Relaxed structures: HfS3 on PbI2

In the stack, the two sheets are strained by up to about 3% to share a cell.

The stack (Hf16I16Pb8S48), relaxed in r2SCAN+rVV10:
88
Lattice="11.9984 0 0 1.915 12.1338 0 0 0 27.1844" pbc="T T F"
I 5.15 0.99 7.01
I 0.892 2.509 7.01
I 8.631 4.024 7.01
I 4.369 5.542 7.011
I 12.108 7.058 7.011
I 7.847 8.573 7.009
I 3.587 10.091 7.009
I 11.325 11.607 7.008
Pb 7.739 1.516 8.882
Pb 3.478 3.035 8.879
Pb 11.213 4.554 8.885
Pb 6.96 6.072 8.888
Pb 2.697 7.585 8.886
Pb 10.435 9.1 8.89
Pb 6.178 10.615 8.886
Pb 13.91 12.131 8.88
I 2.578 0.522 10.737
I 10.329 2.038 10.742
I 6.075 3.566 10.74
I 1.821 5.087 10.749
I 9.554 6.596 10.777
I 5.288 8.107 10.775
I 13.013 9.623 10.771
I 8.748 11.141 10.765
S 11.364 0.106 14.289
S 6.73 1.283 14.283
S 2.608 1.629 14.318
S 9.974 2.785 14.344
S 1.203 4.296 14.332
S 9.075 4.652 14.292
S 4.447 5.824 14.286
S 12.323 6.173 14.291
S 7.682 7.338 14.298
S 3.554 7.694 14.303
S 10.924 8.857 14.291
S 6.804 9.216 14.302
S 2.18 10.373 14.319
S 10.047 10.734 14.324
S 5.409 11.89 14.315
S 5.832 3.15 14.358
Hf 4.67 1.442 15.875
Hf 7.906 2.965 15.873
Hf 11.14 4.491 15.873
Hf 2.385 5.999 15.864
Hf 5.623 7.517 15.86
Hf 8.865 9.031 15.864
Hf 12.108 10.547 15.865
Hf 3.344 12.07 15.869
S 9.048 0.69 16.772
S 12.286 2.209 16.773
S 3.527 3.725 16.773
S 6.766 5.243 16.772
S 10.004 6.76 16.77
S 13.244 8.274 16.77
S 4.485 9.792 16.771
S 7.725 11.307 16.771
S 3.048 0.691 17.729
S 6.29 2.204 17.73
S 9.526 3.727 17.728
S 12.766 5.243 17.726
S 4.007 6.757 17.72
S 7.244 8.275 17.719
S 10.485 9.789 17.722
S 13.723 11.31 17.724
Hf 10.668 1.448 18.63
Hf 1.908 2.964 18.63
Hf 5.147 4.481 18.63
Hf 8.386 5.998 18.63
Hf 11.625 7.514 18.63
Hf 2.866 9.031 18.629
Hf 6.105 10.548 18.63
Hf 9.344 12.064 18.631
S 5.364 0.105 20.19
S 0.736 1.269 20.189
S 8.604 1.622 20.191
S 3.975 2.786 20.188
S 11.842 3.139 20.19
S 7.214 4.302 20.188
S 3.083 4.656 20.19
S 10.453 5.819 20.188
S 6.321 6.173 20.19
S 1.694 7.336 20.188
S 9.56 7.689 20.19
S 4.933 8.852 20.188
S 12.8 9.206 20.19
S 8.172 10.369 20.188
S 4.04 10.722 20.19
S 11.411 11.886 20.188
